Relaxed surfaces of La3Si6N11 (P4bm)

Miller indices refer to the conventional cell with roughly a = 10.2 Å, c = 4.8 Å. A slab's termination, or an adsorbate's site, needn't be the most stable one. Unless it was free, the lattice is the bulk crystal's, which may come from another functional.

A (110) slab (12 La, 44 N and 24 Si atoms), relaxed in r2SCAN+rVV10:
80
Lattice="4.8325 0 0 0 14.3938 0 0 0 30.0338" pbc="T T F"
La 0.153 14.179 8.032
N 3.394 12.758 8.429
N 3.094 9.329 8.676
La 0.221 10.253 8.671
N 0.772 2.101 9.06
N 0.752 4.987 9.059
N 3.225 3.625 9.195
Si 2.363 5.151 9.213
Si 2.407 2.142 9.272
N 3.175 0.739 9.629
Si 0.094 3.579 9.667
N 3.024 6.528 9.752
Si 2.716 13.399 9.849
Si 2.613 8.254 9.876
N 1.007 13.28 10.024
N 0.903 8.365 10.115
La 0.108 6.285 11.304
N 0.232 3.539 11.37
N 0.368 10.793 11.389
Si 0.275 12.442 11.365
N 3.454 13.04 11.398
N 3.397 8.575 11.477
Si 0.221 9.13 11.469
La 0.176 0.975 11.567
N 0.923 13.217 12.78
N 0.889 8.38 12.879
Si 2.623 13.435 12.932
Si 2.6 8.145 12.972
N 3.087 0.717 13.108
Si 0.19 3.624 13.063
N 3.115 6.496 13.182
N 3.364 3.608 13.615
N 0.877 2.218 13.827
N 0.885 4.987 13.851
La 0.103 10.795 14.03
Si 2.588 2.079 14.052
Si 2.591 5.132 14.067
N 3.12 12.534 14.307
N 3.121 9.048 14.351
La 0.023 7.185 14.975
La 0.023 14.382 15.059
N 3.121 1.851 15.683
N 3.12 5.337 15.727
La 0.103 3.599 16.004
Si 2.588 9.275 15.982
Si 2.591 12.329 15.967
N 0.877 9.415 16.207
N 0.885 12.184 16.183
N 3.364 10.805 16.418
N 3.087 7.914 16.926
N 3.115 13.693 16.852
Si 0.19 10.821 16.971
Si 2.6 0.948 17.062
Si 2.623 6.238 17.102
N 0.889 1.183 17.155
N 0.923 6.02 17.254
La 0.176 8.172 18.467
N 3.397 1.378 18.557
Si 0.221 1.934 18.565
N 0.368 3.597 18.645
N 3.454 5.843 18.636
Si 0.275 5.245 18.669
N 0.232 10.736 18.664
La 0.108 13.482 18.73
N 0.903 1.169 19.919
N 1.007 6.083 20.01
Si 2.613 1.057 20.158
Si 2.716 6.203 20.185
N 3.024 13.724 20.281
N 3.175 7.936 20.405
Si 0.094 10.776 20.367
Si 2.407 9.339 20.762
N 3.225 10.822 20.839
Si 2.363 12.348 20.821
N 0.772 9.298 20.974
N 0.752 12.184 20.975
N 3.094 2.132 21.357
La 0.221 3.056 21.363
N 3.394 5.561 21.605
La 0.153 6.982 22.002

A (111) slab (18 La, 66 N and 36 Si atoms), relaxed in r2SCAN+rVV10 with the first 43 atoms held:
120
Lattice="11.2669 0 0 2.0727 11.0746 0 0 0 27.507" pbc="T T F"
La 7.491 10.896 11.663
N 9.15 0.061 11.832
N 6.34 3.445 11.832
Si 10.75 0.804 12.032
Si 7.365 4.882 12.032
Si 1.356 5.803 12.289
N 1.464 4.085 12.403
N 10.954 6.225 12.403
N 6.222 6.081 12.575
N 2.525 10.535 12.575
Si 6.153 7.8 12.658
Si 4.201 10.151 12.658
N 4.284 2.074 12.998
N 9.497 9.367 12.998
La 4.149 4.736 13.115
N 4.553 8.457 13.058
La 12.088 8.744 13.115
N 10.819 2.048 13.22
Si 5.954 2.447 13.225
N 8.601 4.721 13.22
Si 10.17 10.939 13.225
N 6.964 1.105 13.343
N 2.367 6.642 13.343
Si 0.695 3.268 13.715
Si 10.01 5.619 13.715
N 7.122 8.332 14.006
N 4.903 11.005 14.006
Si 3.5 7.583 14.16
Si 3.34 1.54 14.34
Si 8.798 8.537 14.34
N 6.061 3.549 14.548
N 11.273 10.842 14.548
La 8.746 2.584 14.567
N 10.937 4.403 14.618
N 1.931 2.518 14.651
N 9.5 6.972 14.651
La 0.445 0.369 15.059
La 7.114 5.906 15.059
N 4.603 6.691 15.143
N 2.827 8.831 15.143
La 5.418 9.175 15.675
N 4.268 1.724 15.844
N 9.15 9.415 15.844
N 11.293 1.63 7.848
N 8.276 5.263 7.848
N 2.649 1.123 8.325
Si 1.45 2.324 8.251
Si 9.221 6.536 8.251
N 8.261 7.934 8.325
N 3.688 5.824 8.507
N 1.806 8.091 8.507
Si 3.271 7.393 8.711
Si 4.123 0.778 8.941
La 6.153 6.258 8.863
Si 8.193 9.447 8.941
La 2.686 10.435 8.863
N 6.665 10.211 9.013
Si 10.104 1.573 9.122
N 1.685 3.705 9.13
N 6.31 3.897 9.051
Si 8.003 4.105 9.122
N 10.622 6.512 9.13
N 4.515 8.425 9.093
N 11.661 11.023 9.051
N 9.131 2.904 9.366
Si 2.793 4.931 9.654
Si 12.03 7.375 9.654
N 4.911 1.665 10.068
Si 5.529 9.267 10.116
N 9.21 10.058 10.068
Si 5.397 3.323 10.324
Si 10.929 10.231 10.324
N 11.282 1.508 10.54
La 10.754 4.251 10.514
N 8.155 5.275 10.54
N 1.707 6.094 10.554
N 3.929 4.181 10.715
N 11.503 8.63 10.715
N 6.661 8.418 11.098
N 4.902 10.536 11.098
La 2.442 2.114 11.176
La 9.197 7.549 11.176
Si 5.3 3.148 16.04
Si 10.739 10.168 16.04
Si 10.549 4.081 16.322
N 10.693 2.365 16.474
N 8.889 4.538 16.474
N 4.166 4.356 16.582
Si 4.029 6.054 16.632
Si 2.094 8.383 16.632
N 11.718 8.83 16.582
N 2.456 6.716 17.01
N 2.25 0.406 17.143
N 7.483 7.674 17.143
N 8.777 0.335 17.207
La 2.092 3.039 17.18
N 6.541 3.028 17.207
La 10.042 7.034 17.18
Si 3.966 0.776 17.327
Si 8.162 9.293 17.327
N 6.926 10.427 17.323
N 11.556 4.917 17.378
Si 9.85 1.586 17.798
Si 7.969 3.853 17.798
N 5.001 6.661 17.997
N 2.87 9.227 17.997
Si 6.667 6.583 18.093
Si 3.1 10.88 18.093
Si 1.4 5.84 18.223
La 6.815 0.981 18.498
N 4.247 1.882 18.581
N 9.301 9.365 18.581
N 11.038 0.665 18.702
N 8.751 2.588 18.657
N 7.282 5.19 18.702
La 4.843 4.041 19.045
La 11.533 9.554 19.045
N 2.66 5.02 19.072
N 12.094 7.228 19.072
La 3.22 7.35 19.499

A (001) slab (18 La, 66 N and 36 Si atoms), relaxed in r2SCAN+rVV10 with the first 52 atoms held:
120
Lattice="10.1779 0 0 0 10.1779 0 0 0 30.2127" pbc="T T F"
La 0 0 12.652
La 3.247 1.842 12.728
La 8.336 3.247 12.728
La 5.089 5.089 12.652
La 1.842 6.931 12.728
La 6.931 8.336 12.728
Si 6.276 1.187 12.86
Si 1.187 3.902 12.86
Si 8.991 6.276 12.86
Si 3.902 8.991 12.86
N 5.089 0 13.002
N 0 5.089 13.002
N 7.81 0.755 13.52
N 0.755 2.368 13.52
N 5.843 2.721 13.52
N 2.721 4.334 13.52
N 7.457 5.843 13.52
N 4.334 7.457 13.52
N 9.423 7.81 13.52
N 2.368 9.423 13.52
Si 8.043 0.793 15.23
Si 0.793 2.135 15.23
Si 5.882 2.954 15.23
Si 2.954 4.296 15.23
Si 7.224 5.882 15.23
Si 4.296 7.224 15.23
Si 9.385 8.043 15.23
Si 2.135 9.385 15.23
N 1.814 0.819 15.744
N 9.359 1.814 15.744
N 4.27 3.275 15.744
N 6.903 4.27 15.744
N 3.275 5.908 15.744
N 5.908 6.903 15.744
N 0.819 8.364 15.744
N 8.364 9.359 15.744
N 6.644 1.555 16.015
N 1.555 3.534 16.015
N 8.623 6.644 16.015
N 3.534 8.623 16.015
La 0 0 17.485
La 5.089 5.089 17.485
La 3.247 1.842 17.56
La 8.336 3.247 17.56
La 1.842 6.931 17.56
La 6.931 8.336 17.56
Si 6.276 1.187 17.693
Si 1.187 3.902 17.693
Si 8.991 6.276 17.693
Si 3.902 8.991 17.693
N 5.089 0 17.835
N 0 5.089 17.835
N 0.01 5.079 7.912
N 5.115 10.152 7.93
La 0.11 0.161 8.042
La 4.928 4.979 8.042
Si 6.141 1.238 8.314
Si 3.851 9.126 8.314
Si 1.119 3.97 8.373
Si 9.089 6.178 8.358
N 7.707 0.682 8.631
N 7.423 5.922 8.642
N 4.407 7.559 8.631
N 9.345 7.844 8.642
N 0.751 2.35 8.656
N 5.787 2.812 8.652
N 2.739 4.338 8.656
N 2.277 9.48 8.652
La 6.834 8.433 8.763
Si 8.055 0.849 10.358
Si 0.832 2.109 10.384
Si 5.89 2.993 10.394
Si 2.98 4.257 10.384
Si 7.216 5.86 10.381
Si 4.24 7.212 10.358
Si 9.407 8.051 10.381
Si 2.096 9.377 10.394
N 5.922 6.987 10.786
N 8.279 9.345 10.786
N 1.794 0.79 10.931
N 9.396 1.757 10.88
N 4.299 3.295 10.931
N 6.871 4.306 10.925
N 3.332 5.871 10.88
N 0.783 8.396 10.925
N 6.632 1.557 11.127
N 1.543 3.546 11.137
N 8.639 6.628 11.127
N 3.532 8.635 11.127
N 7.818 0.767 18.311
N 0.791 2.344 18.318
N 5.864 2.753 18.284
N 2.745 4.298 18.318
N 7.45 5.849 18.288
N 4.322 7.449 18.311
N 9.418 7.817 18.288
N 2.336 9.402 18.284
Si 5.925 2.978 20.031
Si 7.264 5.948 20.045
Si 9.319 8.003 20.045
Si 2.111 9.342 20.031
Si 8.028 0.763 20.076
Si 0.897 2.121 20.075
Si 2.968 4.192 20.075
Si 4.326 7.239 20.076
N 7.009 4.265 20.431
N 5.948 6.926 20.407
N 0.824 8.258 20.431
N 8.341 9.319 20.407
N 2.003 0.839 20.464
N 9.385 1.847 20.465
N 4.25 3.086 20.464
N 3.242 5.882 20.465
N 8.866 6.401 20.73
N 6.588 1.526 20.756
N 1.383 3.706 20.781
N 3.563 8.679 20.756
La 4.367 0.722 21.294
La 8.904 3.773 21.536
La 1.316 6.363 21.536

A (101) slab (18 La, 66 N and 36 Si atoms), relaxed in r2SCAN+rVV10 with the first 50 atoms held:
120
Lattice="10.1779 0 0 0 11.2669 0 0 0 29.5065" pbc="T T F"
La 1.842 1.251 12.234
Si 0.793 7.186 12.185
N 4.27 8.436 12.161
N 1.555 8.787 12.294
Si 8.991 0.716 12.634
N 9.423 2.385 12.572
N 4.334 2.067 12.723
Si 8.043 5.975 12.761
N 9.359 7.117 12.787
La 5.089 10.822 12.956
N 6.644 6.999 13.143
N 1.814 6.218 13.214
N 0 10.972 13.272
N 7.457 0.609 13.416
Si 2.135 4.541 13.441
Si 1.187 9.839 13.652
La 8.336 9.191 13.814
N 8.364 4.739 13.916
Si 9.385 3.329 14.017
N 2.721 10.513 14.063
N 0.819 3.839 14.344
Si 4.296 2.589 14.368
La 3.247 7.921 14.416
N 3.534 4.19 14.477
Si 6.276 7.386 14.817
N 5.843 9.055 14.755
Si 7.224 1.377 14.943
N 0.755 8.736 14.906
N 5.908 2.52 14.97
La 0 6.225 15.138
N 8.623 2.402 15.326
N 3.275 1.621 15.397
N 5.089 6.375 15.454
N 7.81 7.279 15.598
Si 2.954 11.211 15.624
Si 3.902 5.242 15.835
La 6.931 4.594 15.996
N 6.903 0.142 16.099
N 2.368 5.916 16.245
Si 5.882 9.999 16.199
N 4.27 10.509 16.526
La 1.842 3.324 16.599
Si 0.793 9.259 16.551
N 1.555 10.86 16.66
N 9.423 4.458 16.938
Si 8.991 2.789 17
N 4.334 4.139 17.089
Si 8.043 8.047 17.126
N 9.359 9.19 17.153
La 5.089 1.628 17.321
N 1.761 6.619 7.925
Si 0.968 5.204 8.127
N 9.628 0.379 8.23
N 9.51 5.04 8.309
N 2.068 4.036 8.632
Si 9.276 10.101 8.587
Si 8.125 4.164 8.657
N 6.753 5.085 8.745
N 0.025 8.744 8.665
La 3.851 6.203 9.124
N 7.728 9.675 9.111
Si 1.276 7.743 9.173
Si 2.068 2.578 9.383
N 8.365 2.753 9.494
La 8.351 7.343 9.529
Si 9.359 1.326 9.56
N 2.808 8.237 9.739
N 0.754 1.909 10.094
N 3.531 2.071 10.095
Si 4.242 0.518 10.258
N 5.866 0.393 10.444
Si 6.35 5.326 10.417
N 5.892 6.975 10.401
N 0.625 6.714 10.503
Si 7.233 10.526 10.483
N 8.555 0.427 10.939
La 0.024 4.291 10.96
N 5.13 4.278 10.969
N 3.193 10.761 11.013
Si 2.971 9.024 11.216
N 7.848 5.16 11.262
Si 3.933 3.262 11.484
La 6.96 2.52 11.573
N 6.897 9.37 11.741
Si 5.87 7.942 11.802
N 2.357 3.772 11.904
N 6.631 9.097 17.538
N 0.031 1.803 17.623
N 1.826 8.296 17.551
Si 2.134 6.637 17.793
N 7.481 2.656 17.851
Si 1.112 0.583 18.048
N 8.357 6.784 18.237
La 8.372 11.195 18.248
Si 9.352 5.381 18.406
N 2.668 1.287 18.502
Si 4.332 4.729 18.704
N 0.803 5.917 18.669
N 3.528 6.261 18.826
La 3.172 9.874 18.806
N 0.607 10.738 19.212
Si 6.317 9.378 19.288
N 5.894 11.099 19.313
Si 7.334 3.491 19.373
N 5.91 4.554 19.353
La 0.015 8.54 19.59
Si 3.196 2.077 19.84
N 3.273 3.738 19.799
N 8.623 4.58 19.771
N 5.031 8.435 19.841
N 7.808 9.029 20.005
La 7.031 6.684 20.231
Si 3.898 7.277 20.315
Si 5.755 1.061 20.41
N 6.817 2.319 20.586
N 2.277 7.797 20.597
La 1.761 5.534 20.728
N 4.208 1.43 20.996
N 4.465 6.043 21.39
La 5.077 3.925 21.611

A (111) slab (30 La, 110 N and 60 Si atoms), relaxed in r2SCAN+rVV10 with the first 80 atoms held:
200
Lattice="11.2669 0 0 2.0727 11.0746 0 0 0 35.531" pbc="T T F"
N 7.122 8.332 14.006
N 4.903 11.005 14.006
Si 3.5 7.583 14.16
Si 3.34 1.54 14.34
Si 8.798 8.537 14.34
N 6.061 3.549 14.548
N 11.273 10.842 14.548
La 8.746 2.584 14.567
N 10.937 4.403 14.618
N 1.931 2.518 14.651
N 9.5 6.972 14.651
La 0.445 0.369 15.059
La 7.114 5.906 15.059
N 4.603 6.691 15.143
N 2.827 8.831 15.143
La 5.418 9.175 15.675
N 4.268 1.724 15.844
N 9.15 9.415 15.844
Si 5.292 3.161 16.044
Si 10.75 10.158 16.044
Si 10.551 4.082 16.301
N 10.658 2.364 16.415
N 8.882 4.504 16.415
N 4.15 4.36 16.587
N 11.719 8.814 16.587
Si 4.081 6.079 16.669
Si 2.129 8.43 16.669
N 2.212 0.353 17.01
N 7.424 7.646 17.01
La 2.076 3.015 17.127
N 2.48 6.736 17.07
La 10.016 7.023 17.127
N 8.747 0.327 17.232
Si 3.881 0.726 17.237
N 6.528 3 17.232
Si 8.097 9.218 17.237
N 11.562 4.921 17.355
N 6.964 10.459 17.355
Si 9.889 1.547 17.727
Si 7.937 3.899 17.727
N 5.049 6.612 18.018
N 2.831 9.284 18.018
Si 1.428 5.862 18.172
Si 6.726 6.816 18.352
Si 3.34 10.894 18.352
La 6.673 0.863 18.579
N 3.988 1.828 18.56
N 8.865 2.683 18.63
N 9.2 9.121 18.56
N 11.125 0.798 18.663
N 7.428 5.251 18.663
La 5.042 4.186 19.071
La 11.712 9.723 19.071
N 2.531 4.971 19.155
N 12.021 7.11 19.155
La 3.346 7.455 19.687
N 2.195 0.004 19.856
N 7.077 7.694 19.856
Si 3.22 1.44 20.056
Si 8.678 8.437 20.056
Si 8.478 2.362 20.313
N 8.585 0.643 20.427
N 6.809 2.783 20.427
N 2.077 2.639 20.599
N 9.646 7.093 20.599
Si 2.008 4.358 20.681
Si 11.323 6.709 20.681
N 5.351 5.926 21.022
N 2.212 9.707 21.022
La 11.27 1.295 21.139
N 11.674 5.015 21.082
La 7.943 5.303 21.139
N 4.455 1.279 21.244
Si 6.025 7.498 21.249
N 8.747 9.681 21.244
Si 3.881 10.08 21.249
N 9.489 3.201 21.367
N 4.892 8.738 21.367
Si 5.865 2.178 21.739
Si 9.889 10.901 21.739
N 11.306 1.593 7.835
N 8.243 5.283 7.835
Si 1.454 2.299 8.264
Si 9.197 6.543 8.264
N 2.663 1.123 8.401
N 8.264 7.948 8.401
N 3.684 5.818 8.483
N 1.799 8.088 8.483
Si 3.263 7.386 8.695
La 6.138 6.253 8.886
La 2.678 10.42 8.886
Si 4.134 0.76 9.027
Si 8.177 9.461 9.027
N 6.647 10.195 9.015
Si 10.096 1.565 9.089
N 1.669 3.701 9.116
N 6.305 3.871 9.056
Si 7.993 4.099 9.089
N 10.615 6.497 9.116
N 4.501 8.414 9.106
N 11.634 11.023 9.056
N 9.142 2.913 9.314
Si 2.791 4.916 9.622
Si 12.016 7.376 9.622
Si 5.529 9.267 10.113
N 4.923 1.627 10.167
N 9.175 10.077 10.167
Si 5.397 3.295 10.333
Si 10.901 10.236 10.333
N 11.273 1.517 10.517
La 10.746 4.245 10.494
N 8.162 5.265 10.517
N 1.697 6.086 10.507
N 3.925 4.173 10.696
N 11.493 8.627 10.696
N 6.652 8.404 11.093
N 4.887 10.53 11.093
La 2.442 2.118 11.182
La 9.201 7.548 11.182
N 9.175 0.036 11.851
N 6.32 3.474 11.851
La 7.414 10.832 11.929
Si 10.757 0.815 11.999
Si 7.377 4.886 11.999
Si 1.36 5.806 12.218
N 1.463 4.092 12.409
N 10.961 6.223 12.409
N 6.236 6.084 12.588
Si 6.148 7.786 12.642
Si 4.187 10.148 12.642
N 2.531 10.548 12.588
N 4.298 2.05 13.014
N 9.476 9.385 13.014
La 4.155 4.743 13.1
N 4.56 8.463 13.053
La 12.096 8.749 13.1
N 10.828 2.044 13.226
Si 5.966 2.466 13.215
N 8.598 4.73 13.226
Si 10.191 10.948 13.215
N 6.967 1.107 13.346
N 2.39 6.661 13.273
Si 0.688 3.275 13.715
Si 10.016 5.611 13.715
N 2.976 4.88 22.041
N 12.014 7.565 22.041
Si 10.629 4.147 22.178
Si 4.657 5.097 22.374
Si 12.537 9.177 22.374
N 1.922 0.106 22.564
N 7.128 7.407 22.564
N 6.779 0.951 22.656
N 5.352 3.526 22.685
N 11.12 10.149 22.685
La 6.655 10.202 22.661
La 3 2.433 23.032
La 9.613 8.039 23.032
N 11.742 3.248 23.148
N 9.95 5.407 23.148
La 1.32 5.773 23.693
N 4.989 5.975 23.87
N 2.194 9.342 23.87
Si 6.587 6.727 24.06
Si 3.227 10.775 24.06
Si 6.408 0.643 24.358
N 4.746 1.094 24.506
N 8.619 10.001 24.506
N 11.288 0.912 24.591
Si 11.16 2.615 24.636
Si 9.22 4.951 24.636
N 7.57 5.39 24.591
N 9.585 3.281 25.018
La 5.897 3.593 25.207
N 3.35 4.233 25.176
N 6.697 7.98 25.215
N 11.447 8.051 25.176
N 4.479 10.652 25.215
La 11.287 10.673 25.207
N 7.415 1.479 25.407
Si 4.02 5.851 25.367
N 2.79 6.993 25.377
Si 1.894 8.412 25.367
Si 3.821 0.411 25.827
Si 7.776 9.218 25.827
N 0.86 3.213 26.007
N 9.986 5.792 26.007
Si 2.526 3.133 26.102
Si 10.215 7.444 26.102
Si 8.534 2.408 26.237
La 4.741 8.613 26.533
N 5.166 5.929 26.611
N 2.181 9.524 26.611
N 3.133 1.743 26.727
N 8.96 8.296 26.727
N 6.678 10.221 26.686
La 0.697 0.611 27.064
N 9.79 1.588 27.087
N 7.959 3.794 27.087
La 7.398 6.11 27.064
La 10.358 3.922 27.502

A (101) slab (30 La, 110 N and 60 Si atoms), relaxed in r2SCAN+rVV10 with the first 79 atoms held:
200
Lattice="10.1779 0 0 0 11.2669 0 0 0 38.2373" pbc="T T F"
Si 6.276 7.386 14.817
Si 7.224 1.377 14.943
N 0.755 8.736 14.906
N 5.908 2.52 14.97
La 0 6.225 15.138
N 8.623 2.402 15.326
N 3.275 1.621 15.397
N 5.089 6.375 15.454
N 7.81 7.279 15.598
Si 2.954 11.211 15.624
Si 3.902 5.242 15.835
La 6.931 4.594 15.996
N 6.903 0.142 16.099
N 2.368 5.916 16.245
Si 5.882 9.999 16.199
N 4.27 10.509 16.526
La 1.842 3.324 16.599
Si 0.793 9.259 16.551
N 1.555 10.86 16.66
N 9.423 4.458 16.938
Si 8.991 2.789 17
N 4.334 4.139 17.089
Si 8.043 8.047 17.126
N 9.359 9.19 17.153
La 5.089 1.628 17.321
N 6.644 9.072 17.509
N 0 1.778 17.637
N 1.814 8.291 17.58
N 7.457 2.682 17.781
Si 2.135 6.614 17.807
Si 1.187 0.645 18.017
La 8.336 11.264 18.179
N 8.364 6.812 18.282
N 2.721 1.319 18.428
Si 9.385 5.402 18.382
Si 4.296 4.662 18.734
N 0.819 5.912 18.709
N 3.534 6.262 18.843
La 3.247 9.994 18.782
N 5.843 11.128 19.12
Si 6.276 9.459 19.182
Si 7.224 3.45 19.309
N 5.908 4.593 19.335
N 0.755 10.809 19.272
La 0 8.298 19.504
N 8.623 4.475 19.691
N 3.275 3.693 19.762
N 5.089 8.448 19.82
Si 2.954 2.017 19.989
N 7.81 9.351 19.964
Si 3.902 7.315 20.2
La 6.931 6.666 20.362
N 6.903 2.214 20.465
Si 5.882 0.805 20.565
N 2.368 7.988 20.611
Si 0.793 0.065 20.916
N 4.27 1.315 20.892
N 1.555 1.665 21.025
La 1.842 5.397 20.964
N 9.423 6.531 21.303
Si 8.991 4.862 21.365
N 4.334 6.212 21.454
Si 8.043 10.12 21.492
N 9.359 11.263 21.518
La 5.089 3.701 21.686
N 1.814 10.363 21.945
N 6.644 11.145 21.874
N 0 3.851 22.003
N 7.457 4.754 22.146
Si 2.135 8.687 22.172
Si 1.187 2.718 22.383
La 8.336 2.069 22.544
N 8.364 8.884 22.647
Si 9.385 7.475 22.747
N 2.721 3.391 22.794
La 3.247 0.8 23.147
Si 4.296 6.735 23.099
N 0.819 7.985 23.074
N 3.534 8.335 23.208
N 1.788 6.619 7.931
N 9.652 0.399 8.242
Si 0.955 5.229 8.183
N 9.488 5.098 8.306
Si 9.305 10.119 8.597
N 2.002 4.031 8.719
Si 8.121 4.198 8.658
N 0.064 8.767 8.694
N 6.747 5.118 8.761
La 3.895 6.184 9.063
N 7.746 9.685 9.097
Si 1.317 7.752 9.176
Si 2.026 2.56 9.458
N 8.373 2.782 9.484
La 8.364 7.362 9.542
Si 9.36 1.344 9.57
N 2.854 8.211 9.782
N 3.521 2.074 10.095
N 0.727 1.889 10.196
Si 4.196 0.522 10.338
N 5.826 0.367 10.448
Si 6.339 5.347 10.435
N 5.873 6.994 10.415
N 0.623 6.702 10.465
Si 7.207 10.532 10.458
N 8.5 0.452 10.908
N 5.09 4.308 10.932
La 10.175 4.272 10.985
N 3.152 10.772 11.102
Si 3.006 9.034 11.245
N 7.819 5.16 11.301
Si 3.91 3.273 11.453
La 6.91 2.515 11.552
N 6.924 9.368 11.726
Si 5.885 7.958 11.809
N 2.343 3.771 11.911
Si 0.793 7.167 12.119
N 4.32 8.507 12.252
N 1.588 8.732 12.296
La 1.802 1.309 12.474
Si 8.95 0.712 12.575
N 9.392 2.388 12.595
N 4.377 2.105 12.675
Si 8.038 5.991 12.791
N 9.36 7.119 12.774
La 5.124 10.772 13.019
N 6.652 7.024 13.148
N 1.746 6.176 13.212
N 10.158 10.94 13.182
N 7.443 0.608 13.415
Si 2.134 4.531 13.444
Si 1.178 9.808 13.612
La 8.336 9.178 13.79
Si 9.373 3.325 14.036
N 8.393 4.761 13.954
N 2.692 10.528 14.063
N 0.831 3.78 14.344
Si 4.312 2.591 14.35
La 3.232 7.89 14.371
N 3.54 4.188 14.471
N 5.847 9.055 14.768
Si 6.269 0.267 23.548
N 5.823 1.936 23.506
N 0.743 1.617 23.627
Si 7.241 5.512 23.675
N 5.914 6.663 23.708
La 10.173 10.386 23.883
N 3.288 5.765 24.138
N 8.621 6.547 24.069
N 5.096 10.507 24.192
N 7.796 0.173 24.331
Si 2.956 4.085 24.359
Si 3.904 9.379 24.563
La 6.969 8.762 24.741
N 6.902 4.292 24.847
Si 5.879 2.872 24.959
N 2.367 10.048 24.966
Si 0.776 2.157 25.267
N 4.274 3.413 25.296
La 1.803 7.454 25.287
N 1.555 3.753 25.364
N 9.426 8.575 25.675
Si 8.989 6.906 25.757
N 4.344 8.266 25.821
Si 8.028 0.948 25.868
N 9.341 2.073 25.854
La 5.154 5.764 25.949
N 1.819 1.179 26.256
N 6.621 1.974 26.288
N 0.023 5.925 26.372
Si 2.137 10.787 26.509
N 7.485 6.791 26.599
Si 1.125 4.72 26.776
N 8.352 10.924 26.949
La 8.384 4.069 27.018
Si 9.353 9.523 27.131
N 2.673 5.425 27.219
Si 4.334 8.867 27.427
N 0.8 10.071 27.386
La 3.179 2.758 27.54
N 3.532 10.408 27.544
N 0.62 3.595 27.927
Si 6.319 2.258 28.041
N 5.918 3.976 28.056
Si 7.333 7.636 28.115
N 5.913 8.7 28.086
La 0.028 1.399 28.309
Si 3.215 6.225 28.54
N 3.272 7.887 28.524
N 8.625 8.73 28.5
N 5.031 1.316 28.587
N 7.82 1.898 28.735
Si 3.896 0.152 29.04
La 7.032 10.819 28.958
Si 5.763 5.219 29.13
N 2.275 0.674 29.314
N 6.83 6.47 29.334
La 1.763 9.668 29.443
N 4.214 5.582 29.709
N 4.455 10.184 30.116
La 5.068 8.065 30.341

A (110) slab (18 La, 66 N and 36 Si atoms), relaxed in r2SCAN+rVV10 with the first 52 atoms held:
120
Lattice="4.8325 0 0 0 14.3938 0 0 0 37.2307" pbc="T T F"
La 0.092 10.795 14.023
Si 2.594 2.07 14.068
Si 2.594 5.126 14.068
N 3.108 9.059 14.313
N 3.108 12.532 14.313
La 0.016 0 15.017
La 0.016 7.197 15.017
N 3.108 1.862 15.721
N 3.108 5.335 15.721
La 0.092 3.598 16.011
Si 2.594 9.267 15.965
Si 2.594 12.323 15.965
N 0.884 9.405 16.158
N 0.884 12.186 16.158
N 3.379 10.795 16.416
N 3.108 7.901 16.879
Si 0.224 10.795 16.937
N 3.108 13.69 16.879
Si 2.594 0.948 17.087
Si 2.594 6.248 17.087
N 0.884 1.141 17.225
N 0.884 6.056 17.225
N 3.379 1.399 18.615
Si 0.224 1.92 18.615
N 0.366 3.598 18.615
Si 0.224 5.277 18.615
N 3.379 5.798 18.615
La 0.092 8.191 18.615
N 0.366 10.795 18.615
La 0.092 13.4 18.615
N 0.884 1.141 20.006
N 0.884 6.056 20.006
Si 2.594 0.948 20.143
Si 2.594 6.248 20.143
Si 0.224 10.795 20.293
N 3.108 7.901 20.352
N 3.108 13.69 20.352
N 3.379 10.795 20.815
N 0.884 9.405 21.073
N 0.884 12.186 21.073
La 0.092 3.598 21.22
Si 2.594 9.267 21.265
Si 2.594 12.323 21.265
N 3.108 1.862 21.51
N 3.108 5.335 21.51
La 0.016 0 22.214
La 0.016 7.197 22.214
N 3.108 9.059 22.918
N 3.108 12.532 22.918
Si 2.594 2.07 23.162
Si 2.594 5.126 23.162
La 0.092 10.795 23.208
La 0.143 14.178 8.028
N 3.377 12.772 8.424
N 3.092 9.331 8.664
La 0.229 10.237 8.66
N 0.767 2.099 9.059
N 0.751 4.985 9.067
N 3.222 3.626 9.201
Si 2.361 5.153 9.213
Si 2.402 2.145 9.276
N 3.168 0.744 9.646
Si 0.091 3.579 9.672
N 3.032 6.53 9.736
Si 2.614 8.252 9.864
Si 2.704 13.405 9.851
N 0.995 13.287 10.024
N 0.904 8.365 10.104
La 0.103 6.287 11.319
N 0.232 3.525 11.376
N 0.365 10.793 11.38
Si 0.266 12.44 11.36
N 3.444 13.039 11.4
N 3.396 8.567 11.462
Si 0.22 9.126 11.462
La 0.168 0.976 11.55
N 0.915 13.225 12.776
N 0.885 8.369 12.865
Si 2.616 13.429 12.934
Si 2.595 8.134 12.956
N 3.098 0.706 13.137
Si 0.194 3.614 13.07
N 3.109 6.483 13.168
N 3.368 3.591 13.627
N 0.88 2.201 13.838
N 0.886 4.969 13.86
N 0.88 2.201 23.392
N 0.886 4.969 23.37
N 3.368 3.591 23.604
N 3.098 0.706 24.094
N 3.109 6.483 24.062
Si 0.194 3.614 24.161
Si 2.595 8.134 24.274
Si 2.616 13.429 24.297
N 0.885 8.369 24.366
N 0.915 13.225 24.455
La 0.168 0.976 25.681
N 3.396 8.567 25.769
Si 0.22 9.126 25.768
N 3.444 13.039 25.831
N 0.232 3.525 25.854
La 0.103 6.287 25.912
N 0.365 10.793 25.851
Si 0.266 12.44 25.87
N 0.904 8.365 27.126
N 0.995 13.287 27.207
Si 2.614 8.252 27.367
Si 2.704 13.405 27.38
N 3.032 6.53 27.495
N 3.168 0.744 27.584
Si 0.091 3.579 27.559
Si 2.402 2.145 27.954
N 3.222 3.626 28.03
Si 2.361 5.153 28.017
N 0.767 2.099 28.172
N 0.751 4.985 28.164
N 3.092 9.331 28.566
La 0.229 10.237 28.57
N 3.377 12.772 28.807
La 0.143 14.178 29.203
